Relaxed surfaces of TlSbF6 (R-3)

Miller indices refer to the conventional cell with roughly a = 7.5 Å, c = 7.6 Å. A slab's termination, or an adsorbate's site, needn't be the most stable one. Unless it was free, the lattice is the bulk crystal's, which may come from another functional.

A (14-50) slab (48 F, 8 Sb and 8 Tl atoms), relaxed in r2SCAN+rVV10 with the first 32 atoms held:
64
Lattice="7.5695 0 0 2.5232 11.4501 0 0 0 27.0203" pbc="T T F"
F 2.666 1.734 11.321
F 4.903 3.265 11.268
F 2.666 11.345 11.333
F 2.38 6.445 11.45
F 4.903 8.284 11.438
Sb 3.785 9.814 11.385
Tl 7.57 9.814 11.385
F 7.713 4.914 11.502
F 7.713 7.256 12.749
F 2.666 9.095 12.737
F 4.903 10.625 12.685
Sb 1.262 5.725 12.802
Tl 5.046 5.725 12.802
F 5.189 0.825 12.919
F 7.427 2.356 12.866
F 2.38 4.194 12.855
F 2.38 6.536 14.101
Tl 2.523 1.636 14.218
Sb 6.308 1.636 14.218
F 5.189 3.167 14.166
F 7.713 5.005 14.154
F 7.427 0.105 14.271
F 5.189 8.185 14.336
F 7.427 9.716 14.283
F 7.427 2.447 15.518
F 5.189 0.916 15.571
Tl 2.523 8.997 15.635
Sb 6.308 8.997 15.635
F 5.189 10.527 15.582
F 4.903 5.627 15.7
F 7.427 7.466 15.688
F 2.666 4.096 15.752
F 7.583 7.231 7.236
F 5.283 5.737 7.27
Sb 6.411 6.542 8.541
F 5.296 8.066 8.515
F 4.945 3.131 8.638
F 7.532 5.001 8.644
F 2.637 1.693 8.675
Tl 2.663 6.544 8.682
F 2.701 4.007 9.913
F 5.299 5.827 9.92
F 7.531 7.36 9.857
F 4.9 0.894 10.038
Sb 3.792 2.437 9.957
Tl 7.57 2.527 10.015
F 4.891 10.535 10.048
F 2.648 8.998 10.093
F 7.445 9.813 16.927
Tl 7.569 4.834 17.005
F 2.669 6.466 16.983
F 5.202 8.276 16.972
F 2.271 1.534 17.1
F 4.869 3.354 17.107
Sb 3.777 4.924 17.063
F 0.039 0.001 17.164
Tl 4.906 0.817 18.338
F 4.933 5.668 18.346
F 7.607 2.36 18.376
F 2.624 4.229 18.382
Sb 1.158 0.819 18.479
F 4.797 10.745 18.506
F 7.556 0.129 19.784
F 2.287 1.624 19.75

A (21-31) slab (60 F, 10 Sb and 10 Tl atoms), relaxed in r2SCAN+rVV10 with the first 30 atoms held:
80
Lattice="10.0191 0 0 -1.7955 10.5006 0 0 0 26.0702" pbc="T T F"
F 0.008 7.918 11.731
F 5.018 7.918 11.731
F -0.149 5.212 11.812
F 4.861 5.212 11.812
F 2.243 6.49 11.817
F 7.252 6.49 11.817
F -0.226 2.093 11.919
F 4.784 2.093 11.919
F 2.166 3.371 11.924
F 7.175 3.371 11.924
Tl 2.616 9.542 11.868
Tl 7.625 9.542 11.868
F 2.009 0.665 12.005
F 7.018 0.665 12.005
Sb 1.308 2.095 13.035
Sb 6.317 2.095 13.035
F 0.45 0.82 14.146
F 5.459 0.82 14.146
F 0.607 3.526 14.065
F 5.616 3.526 14.065
F 2.841 2.098 14.152
F 7.851 2.098 14.152
Tl 3.214 5.15 14.202
Tl 8.224 5.15 14.202
F 0.812 6.774 14.339
F 5.821 6.774 14.339
F 3.587 8.201 14.253
F 8.597 8.201 14.253
F 0.969 9.479 14.258
F 5.978 9.479 14.258
F 0.385 0.416 7.272
F 5.375 0.462 7.281
F 2.748 1.794 7.314
F 0.811 9.526 7.333
F 7.746 1.76 7.359
F 5.891 9.54 7.373
Tl 8.148 8.118 7.456
Sb 6.878 0.43 8.388
Sb 1.939 0.454 8.356
F 1.185 1.854 9.416
F 6.188 1.873 9.449
F 3.43 0.474 9.531
F 8.422 0.453 9.527
F -0.736 9.659 9.467
Tl 8.807 3.332 9.625
Tl 3.813 3.407 9.616
F -0.817 6.491 9.558
F 4.227 6.468 9.557
F 1.553 7.764 9.595
F 6.606 7.786 9.612
F 4.291 9.673 9.552
F 1.396 5.045 9.667
F 6.463 5.088 9.655
Sb 0.715 6.492 10.694
Sb 5.718 6.492 10.7
Sb 0.105 8.2 15.376
Sb 5.121 8.199 15.37
Tl 3.828 0.859 16.445
F -0.576 9.646 16.403
F 4.376 9.603 16.415
Tl 8.821 0.784 16.454
F 4.213 3.738 16.543
F 9.205 3.717 16.539
F 6.548 5.019 16.518
F -0.733 6.928 16.475
F 4.233 6.905 16.458
F 1.637 8.201 16.512
F 6.612 8.223 16.513
F 6.447 2.318 16.621
F 1.556 5.033 16.603
F 1.43 2.337 16.654
Sb 0.677 3.737 17.714
Sb 5.756 3.761 17.682
Tl 2.691 6.573 18.614
F 4.889 2.431 18.711
F 0.009 5.165 18.737
F 4.948 5.152 18.697
F -0.133 2.397 18.756
F 7.26 3.728 18.789
F 2.231 3.774 18.798
